Relaxed point defects in Ge3N4 (P31c)

Each is one defect in a periodic cell, named by the atoms that it adds and removes. Nearby atoms may have rearranged, and its site needn't be the most stable one. Unless it was free, the lattice is the bulk crystal's, which may come from another functional.

Fe in place of one Ge atom (FeGe35N48, atomic moments summing to 3.7 μB), loosely relaxed in r2SCAN:
84
Lattice="4.1074 -7.1142 5.9397 -8.2148 0 5.9397 -4.1074 -7.1142 -5.9397" pbc="T T T"
N -4.105 -7.12 -4.155
N -2.795 -9.394 -2.709
N -6.735 -7.12 -2.694
N -2.805 -4.83 -2.693
N -1.731 -11.813 -1.397
N -9.328 -6.808 -1.363
N -1.122 -6.795 -1.367
N -1.225 -2.76 -1.361
N -5.308 -9.877 -1.349
N -5.894 -4.674 -1.344
Ge -3.749 -8.907 -1.211
N -4.111 -7.106 -1.188
Ge -5.844 -6.505 -1.198
Ge -2.726 -5.905 -1.199
Fe -1.424 -10.58 -0.036
Ge -6.532 -10.165 -0.005
Ge -8.461 -7.702 -0.01
Ge -0.27 -7.673 0.001
Ge -5.534 -3.478 -0.001
Ge -2.434 -3.047 -0.004
N -2.747 -9.34 0.267
N -6.734 -7.112 0.277
N -2.789 -4.837 0.281
N -1.242 -11.492 1.612
N -5.857 -9.553 1.606
N -9.32 -7.439 1.606
N -1.119 -7.407 1.616
N -5.334 -4.357 1.612
N -1.766 -2.44 1.612
Ge 0.325 -12.426 1.774
Ge -10.93 -8.316 1.761
Ge -2.717 -8.297 1.791
Ge -5.841 -7.718 1.772
N -4.112 -7.103 1.806
Ge -3.764 -5.3 1.778
Ge -1.73 -0.604 1.769
N -4.108 -11.856 2.595
N -8.221 -4.744 2.573
N 0.01 -4.75 2.584
Ge -4.357 -13.645 2.966
Ge -2.429 -11.18 2.968
Ge -5.532 -10.75 2.967
Ge -8.469 -6.531 2.958
Ge -0.245 -6.533 2.974
Ge -6.549 -4.068 2.959
Ge 1.687 -4.07 2.951
Ge -9.645 -3.636 2.961
Ge -1.408 -3.633 2.968
N -2.807 -9.389 3.25
N -6.743 -7.125 3.246
N -6.9 -2.278 3.241
N -6.913 -11.947 3.252
N 1.464 -7.169 3.25
N -2.789 -4.831 3.251
N -5.36 -9.855 4.58
N -1.115 -6.808 4.581
N -5.88 -4.677 4.572
Ge -6.825 -13.034 4.746
Ge -3.779 -8.918 4.749
Ge -5.845 -6.508 4.735
Ge 2.381 -6.527 4.723
Ge -2.717 -5.916 4.743
Ge -7.87 -1.811 4.738
N -4.112 -7.112 4.766
N -8.239 -9.462 5.528
N -4.095 -2.373 5.537
N -0.001 -9.486 5.553
Ge -6.561 -10.178 5.939
Ge -0.247 -7.699 5.935
Ge -5.52 -3.48 5.92
N -6.881 -11.968 6.23
N -2.802 -9.39 6.218
N -6.742 -7.115 6.21
N 1.485 -7.115 6.208
N -2.78 -4.843 6.22
N -6.895 -2.281 6.207
N -5.889 -9.557 7.543
N -1.112 -7.425 7.548
N -5.33 -4.365 7.529
Ge -2.718 -8.31 7.712
Ge -5.846 -7.726 7.706
N -4.113 -7.115 7.731
Ge -3.764 -5.312 7.709
N -4.101 -7.125 10.698

Fe in place of one Ge atom (FeGe35N48, charge +2, atomic moments summing to 1.8 μB), relaxed in r2SCAN:
84
Lattice="4.1074 -7.1142 5.9397 -8.2148 0 5.9397 -4.1074 -7.1142 -5.9397" pbc="T T T"
N -4.123 -7.104 -4.146
N -2.779 -9.376 -2.713
N -6.727 -7.102 -2.7
N -2.819 -4.828 -2.703
N -9.323 -6.804 -1.364
N -1.126 -6.815 -1.383
N -5.837 -4.69 -1.38
N -1.239 -2.736 -1.366
N -1.764 -11.731 -1.306
N -5.311 -9.889 -1.346
Ge -3.751 -8.943 -1.226
N -4.093 -7.144 -1.158
Ge -5.837 -6.528 -1.192
Ge -2.729 -5.914 -1.206
Fe -1.374 -10.601 0.004
Ge -6.542 -10.168 -0.004
Ge -8.462 -7.702 -0.01
Ge -0.265 -7.621 0.005
Ge -5.523 -3.484 -0.01
Ge -2.436 -3.054 -0.009
N -2.691 -9.454 0.271
N -6.733 -7.112 0.279
N -2.782 -4.847 0.271
N -1.268 -11.432 1.553
N -5.826 -9.557 1.589
N -9.332 -7.411 1.594
N -1.107 -7.415 1.621
N -5.339 -4.383 1.599
N -1.768 -2.442 1.606
Ge 0.356 -12.431 1.753
Ge -10.93 -8.295 1.751
Ge -2.692 -8.314 1.815
Ge -5.837 -7.727 1.768
N -4.089 -7.134 1.779
Ge -3.76 -5.311 1.765
Ge -1.742 -0.617 1.772
N -4.13 -11.87 2.585
N -8.224 -4.739 2.578
N 0.01 -4.734 2.601
Ge -8.46 -6.527 2.942
Ge 1.679 -4.043 2.936
Ge -4.361 -13.665 2.963
Ge -2.483 -11.193 2.992
Ge -5.55 -10.75 2.955
Ge -0.249 -6.516 2.988
Ge -6.545 -4.065 2.957
Ge -9.642 -3.631 2.972
Ge -1.429 -3.63 2.965
N -6.742 -7.139 3.244
N 1.5 -7.062 3.245
N -2.792 -4.842 3.241
N -6.904 -2.277 3.24
N -6.939 -11.928 3.256
N -2.799 -9.402 3.259
N -5.365 -9.849 4.567
N -1.12 -6.813 4.578
N -5.889 -4.676 4.577
Ge -6.813 -13.036 4.726
N -4.112 -7.112 4.742
Ge -5.842 -6.503 4.723
Ge -2.718 -5.913 4.741
Ge -7.875 -1.808 4.734
Ge -3.781 -8.912 4.755
Ge 2.384 -6.521 4.765
N 0.004 -9.485 5.546
N -8.281 -9.491 5.634
N -4.102 -2.373 5.55
Ge -6.516 -10.178 5.943
Ge -0.256 -7.702 5.935
Ge -5.53 -3.478 5.926
N -6.917 -11.949 6.197
N -2.809 -9.413 6.212
N -6.731 -7.144 6.198
N 1.469 -7.083 6.229
N -2.783 -4.844 6.217
N -6.906 -2.273 6.211
N -1.115 -7.434 7.545
N -5.332 -4.374 7.542
N -5.928 -9.546 7.563
Ge -2.713 -8.324 7.705
Ge -5.834 -7.711 7.715
N -4.104 -7.124 7.715
Ge -3.761 -5.32 7.7
N -4.103 -7.107 10.705

Fe in place of one Ge atom (FeGe35N48, charge -4, atomic moments summing to 3.7 μB), loosely relaxed in r2SCAN:
84
Lattice="4.1074 -7.1142 5.9397 -8.2148 0 5.9397 -4.1074 -7.1142 -5.9397" pbc="T T T"
N -4.114 -7.122 -4.159
N -2.745 -9.371 -2.688
N -6.752 -7.137 -2.696
N -2.812 -4.846 -2.681
N -1.685 -11.793 -1.389
N -5.383 -9.806 -1.411
N -9.337 -6.798 -1.392
N -1.106 -6.796 -1.363
N -5.862 -4.71 -1.357
N -1.241 -2.758 -1.371
Ge -3.751 -8.947 -1.177
N -4.111 -7.135 -1.206
Ge -5.841 -6.533 -1.201
Ge -2.723 -5.939 -1.179
Ge -1.466 -10.578 0.003
Ge -6.56 -10.164 -0.04
Ge -8.489 -7.71 -0.036
Ge -0.224 -7.686 0.006
Ge -5.559 -3.474 -0.024
Ge -2.465 -3.07 -0.018
N -2.878 -9.495 0.285
N -6.784 -7.096 0.261
N -2.792 -4.857 0.29
N -1.237 -11.499 1.602
N -5.993 -9.545 1.603
N -9.339 -7.43 1.588
N -1.021 -7.364 1.577
N -5.316 -4.295 1.612
N -1.789 -2.443 1.586
Ge 0.335 -12.425 1.765
Ge -10.94 -8.322 1.768
Fe -2.668 -8.317 1.842
Ge -5.862 -7.705 1.753
N -4.186 -7.106 1.812
Ge -3.805 -5.355 1.773
Ge -1.739 -0.613 1.77
N -4.097 -11.818 2.564
N -8.225 -4.744 2.554
N 0.024 -4.703 2.592
Ge -4.351 -13.608 2.943
Ge -5.534 -10.717 2.943
Ge -0.21 -6.514 2.918
Ge -6.549 -4.059 2.944
Ge -1.434 -3.633 2.949
Ge -2.417 -11.123 2.983
Ge -8.477 -6.537 2.96
Ge 1.703 -4.047 2.968
Ge -9.657 -3.644 2.955
N -6.901 -11.936 3.238
N 1.515 -7.109 3.246
N -2.818 -4.819 3.239
N -6.771 -7.156 3.255
N -6.853 -2.266 3.288
N -2.62 -9.392 3.439
N -5.351 -9.84 4.563
N -1.049 -6.728 4.568
N -5.901 -4.695 4.559
Ge -6.825 -13.017 4.735
Ge -5.814 -6.531 4.706
Ge 2.392 -6.497 4.742
Ge -2.695 -5.926 4.708
Ge -7.885 -1.811 4.746
Ge -3.745 -8.942 4.764
N -4.081 -7.122 4.805
N -8.234 -9.484 5.524
N -0.019 -9.481 5.517
N -4.138 -2.384 5.496
Ge -6.565 -10.156 5.917
Ge -0.244 -7.689 5.905
Ge -5.549 -3.499 5.914
N -6.849 -11.963 6.232
N -6.681 -7.131 6.189
N 1.48 -7.097 6.215
N -2.757 -4.85 6.198
N -6.939 -2.317 6.23
N -2.861 -9.449 6.301
N -5.903 -9.557 7.546
N -1.1 -7.422 7.531
N -5.326 -4.374 7.528
Ge -2.697 -8.317 7.738
Ge -5.819 -7.724 7.706
Ge -3.746 -5.31 7.69
N -4.085 -7.117 7.767
N -4.097 -7.117 10.722

Fe in place of one Ge atom (FeGe35N48, charge -3, atomic moments summing to 3 μB), loosely relaxed in r2SCAN:
84
Lattice="4.1074 -7.1142 5.9397 -8.2148 0 5.9397 -4.1074 -7.1142 -5.9397" pbc="T T T"
N -4.113 -7.12 -4.163
N -2.762 -9.376 -2.696
N -6.748 -7.132 -2.698
N -2.801 -4.854 -2.69
N -1.678 -11.794 -1.39
N -5.381 -9.814 -1.401
N -9.34 -6.804 -1.389
N -1.108 -6.797 -1.364
N -5.858 -4.707 -1.352
N -1.238 -2.765 -1.363
Ge -3.75 -8.949 -1.174
N -4.11 -7.137 -1.213
Ge -5.838 -6.532 -1.201
Ge -2.725 -5.939 -1.181
Ge -1.462 -10.579 0.005
Ge -6.558 -10.164 -0.032
Ge -8.488 -7.709 -0.032
Ge -0.225 -7.685 0.006
Ge -5.553 -3.471 -0.021
Ge -2.464 -3.065 -0.014
N -2.864 -9.485 0.281
N -6.781 -7.102 0.256
N -2.809 -4.848 0.281
N -1.237 -11.501 1.606
N -5.978 -9.547 1.608
N -9.34 -7.426 1.589
N -1.024 -7.35 1.573
N -5.312 -4.277 1.621
N -1.781 -2.441 1.589
Ge 0.334 -12.425 1.766
Ge -10.94 -8.32 1.768
Fe -2.67 -8.302 1.834
Ge -5.86 -7.704 1.751
N -4.189 -7.094 1.804
Ge -3.807 -5.346 1.773
Ge -1.738 -0.609 1.767
N -4.099 -11.83 2.57
N -8.221 -4.745 2.56
N 0.025 -4.705 2.602
Ge -4.351 -13.615 2.949
Ge -5.531 -10.723 2.948
Ge -0.212 -6.515 2.922
Ge -6.548 -4.058 2.949
Ge -2.421 -11.133 2.985
Ge -8.477 -6.536 2.961
Ge 1.702 -4.049 2.973
Ge -9.651 -3.644 2.957
Ge -1.431 -3.632 2.954
N -6.895 -11.948 3.232
N 1.515 -7.111 3.243
N -2.81 -4.825 3.234
N -6.77 -7.153 3.251
N -6.881 -2.269 3.278
N -2.658 -9.402 3.412
N -5.349 -9.853 4.572
N -1.052 -6.734 4.572
N -5.897 -4.693 4.563
Ge -6.828 -13.019 4.734
Ge -5.815 -6.531 4.704
Ge 2.392 -6.499 4.737
Ge -2.698 -5.929 4.706
Ge -7.886 -1.811 4.749
Ge -3.748 -8.944 4.76
N -4.083 -7.125 4.796
N -8.231 -9.483 5.534
N -0.016 -9.476 5.518
N -4.134 -2.382 5.509
Ge -6.565 -10.155 5.923
Ge -0.245 -7.687 5.91
Ge -5.544 -3.498 5.918
N -6.866 -11.961 6.225
N -6.678 -7.139 6.183
N 1.483 -7.102 6.21
N -2.778 -4.848 6.191
N -6.925 -2.305 6.223
N -2.846 -9.433 6.288
N -5.892 -9.558 7.549
N -1.099 -7.426 7.537
N -5.328 -4.372 7.533
Ge -2.7 -8.315 7.735
Ge -5.821 -7.723 7.702
Ge -3.75 -5.31 7.691
N -4.087 -7.115 7.763
N -4.098 -7.12 10.721

Fe in place of one Ge atom (FeGe35N48, charge -1, atomic moments summing to 4.6 μB), relaxed in r2SCAN:
84
Lattice="4.1074 -7.1142 5.9397 -8.2148 0 5.9397 -4.1074 -7.1142 -5.9397" pbc="T T T"
N -4.109 -7.118 -4.156
N -2.785 -9.39 -2.709
N -6.738 -7.123 -2.696
N -2.795 -4.851 -2.694
N -1.713 -11.798 -1.384
N -5.359 -9.843 -1.381
N -9.331 -6.803 -1.37
N -1.11 -6.8 -1.357
N -5.856 -4.694 -1.353
N -1.232 -2.758 -1.361
Ge -3.757 -8.941 -1.201
N -4.106 -7.133 -1.195
Ge -5.835 -6.524 -1.199
Ge -2.722 -5.929 -1.187
Ge -1.433 -10.596 -0.008
Ge -6.547 -10.163 -0.016
Ge -8.472 -7.703 -0.015
Ge -0.242 -7.692 0.01
Ge -5.539 -3.47 -0.015
Ge -2.45 -3.051 -0.011
N -2.822 -9.453 0.25
N -6.755 -7.107 0.267
N -2.808 -4.837 0.274
N -1.235 -11.495 1.605
N -5.916 -9.549 1.61
N -9.332 -7.426 1.601
N -1.071 -7.394 1.6
N -5.324 -4.295 1.62
N -1.772 -2.439 1.598
Ge 0.337 -12.426 1.769
Ge -10.934 -8.316 1.764
Fe -2.726 -8.315 1.771
Ge -5.851 -7.707 1.765
N -4.16 -7.077 1.794
Ge -3.792 -5.31 1.772
Ge -1.735 -0.606 1.768
N -4.101 -11.849 2.581
N -8.22 -4.745 2.573
N 0.011 -4.729 2.591
Ge -0.232 -6.53 2.945
Ge -4.352 -13.632 2.961
Ge -2.424 -11.162 2.981
Ge -5.525 -10.738 2.958
Ge -8.474 -6.533 2.967
Ge -6.55 -4.059 2.959
Ge 1.686 -4.064 2.964
Ge -9.644 -3.639 2.963
Ge -1.426 -3.635 2.957
N -6.893 -11.955 3.234
N -6.756 -7.132 3.249
N 1.5 -7.115 3.241
N -2.806 -4.825 3.24
N -2.739 -9.404 3.32
N -6.902 -2.271 3.256
N -5.344 -9.863 4.578
N -1.081 -6.762 4.58
N -5.887 -4.683 4.57
Ge -6.824 -13.025 4.736
Ge -3.757 -8.933 4.744
Ge -5.829 -6.521 4.722
Ge 2.385 -6.509 4.735
Ge -2.71 -5.922 4.719
Ge -7.879 -1.807 4.743
N -4.097 -7.121 4.769
N -8.221 -9.483 5.546
N -0.007 -9.475 5.531
N -4.117 -2.375 5.535
Ge -6.554 -10.157 5.931
Ge -0.246 -7.688 5.924
Ge -5.533 -3.489 5.923
N -6.891 -11.956 6.217
N -2.814 -9.4 6.242
N -6.705 -7.13 6.196
N 1.485 -7.108 6.21
N -2.793 -4.842 6.199
N -6.906 -2.286 6.212
N -5.88 -9.557 7.549
N -1.101 -7.428 7.547
N -5.33 -4.366 7.538
Ge -2.707 -8.311 7.72
Ge -5.829 -7.721 7.703
N -4.096 -7.113 7.743
Ge -3.757 -5.31 7.699
N -4.1 -7.118 10.711

Fe in place of one Ge atom (FeGe35N48, charge +1, atomic moments summing to 2.8 μB), loosely relaxed in r2SCAN:
84
Lattice="4.1074 -7.1142 5.9397 -8.2148 0 5.9397 -4.1074 -7.1142 -5.9397" pbc="T T T"
N -4.102 -7.131 -4.157
N -2.761 -9.386 -2.695
N -6.728 -7.125 -2.7
N -2.818 -4.83 -2.713
N -9.314 -6.813 -1.369
N -1.121 -6.799 -1.38
N -5.858 -4.683 -1.387
N -1.226 -2.753 -1.368
N -1.722 -11.799 -1.31
N -5.299 -9.881 -1.345
Ge -3.74 -8.918 -1.212
N -4.102 -7.122 -1.185
Ge -5.839 -6.519 -1.204
Ge -2.731 -5.908 -1.214
Fe -1.383 -10.583 -0.022
Ge -6.529 -10.17 -0.006
Ge -8.455 -7.709 -0.013
Ge -0.263 -7.614 0.011
Ge -5.524 -3.489 -0.02
Ge -2.427 -3.056 -0.007
N -2.697 -9.36 0.264
N -6.729 -7.111 0.274
N -2.778 -4.847 0.269
N -1.258 -11.51 1.544
N -5.834 -9.557 1.595
N -9.323 -7.429 1.595
N -1.104 -7.393 1.625
N -5.334 -4.375 1.595
N -1.754 -2.454 1.609
Ge 0.35 -12.45 1.743
Ge -10.919 -8.323 1.758
Ge -2.699 -8.29 1.796
Ge -5.832 -7.723 1.765
N -4.099 -7.111 1.791
Ge -3.755 -5.305 1.767
Ge -1.726 -0.625 1.773
N -4.117 -11.872 2.579
N -8.218 -4.744 2.569
N 0.033 -4.742 2.62
Ge -8.46 -6.532 2.944
Ge -4.351 -13.664 2.958
Ge -2.453 -11.191 2.95
Ge -5.534 -10.755 2.955
Ge -0.231 -6.525 2.992
Ge -6.539 -4.073 2.954
Ge 1.704 -4.06 2.974
Ge -9.642 -3.638 2.961
Ge -1.404 -3.637 2.972
N -2.798 -9.401 3.235
N -6.74 -7.138 3.242
N 1.498 -7.116 3.248
N -2.778 -4.841 3.243
N -6.893 -2.285 3.235
N -6.919 -11.941 3.253
N -5.359 -9.852 4.565
N -1.11 -6.819 4.583
N -5.874 -4.682 4.572
Ge -6.807 -13.044 4.73
Ge -3.769 -8.921 4.738
Ge -5.833 -6.512 4.722
Ge -2.709 -5.921 4.739
Ge -7.859 -1.824 4.734
N -4.103 -7.119 4.751
Ge 2.399 -6.55 4.753
N 0.008 -9.495 5.544
N -4.093 -2.382 5.549
N -8.268 -9.459 5.626
Ge -6.526 -10.183 5.937
Ge -0.244 -7.712 5.935
Ge -5.518 -3.492 5.931
N -6.884 -11.963 6.204
N -2.801 -9.41 6.204
N -6.727 -7.118 6.203
N 1.486 -7.122 6.219
N -2.778 -4.848 6.214
N -6.895 -2.294 6.211
N -5.91 -9.552 7.55
N -1.109 -7.439 7.543
N -5.319 -4.374 7.553
Ge -2.71 -8.328 7.7
Ge -5.833 -7.719 7.706
N -4.1 -7.128 7.72
Ge -3.751 -5.326 7.703
N -4.084 -7.131 10.699
